Relaxed crystal structures

AlOsO4 (P2/c), relaxed in r2SCAN:
{"group": "P2/c", "cell": {"a": 4.377, "b": 5.459, "c": 4.889, "beta": 90.79}, "sites": [["Al", "2e", 0, 0.1393, 0.25], ["Os", "2f", 0.5, 0.6529, 0.25], ["O", "4g", 0.2289, 0.1151, 0.5796], ["O", "4g", 0.2574, 0.3763, 0.084]]}
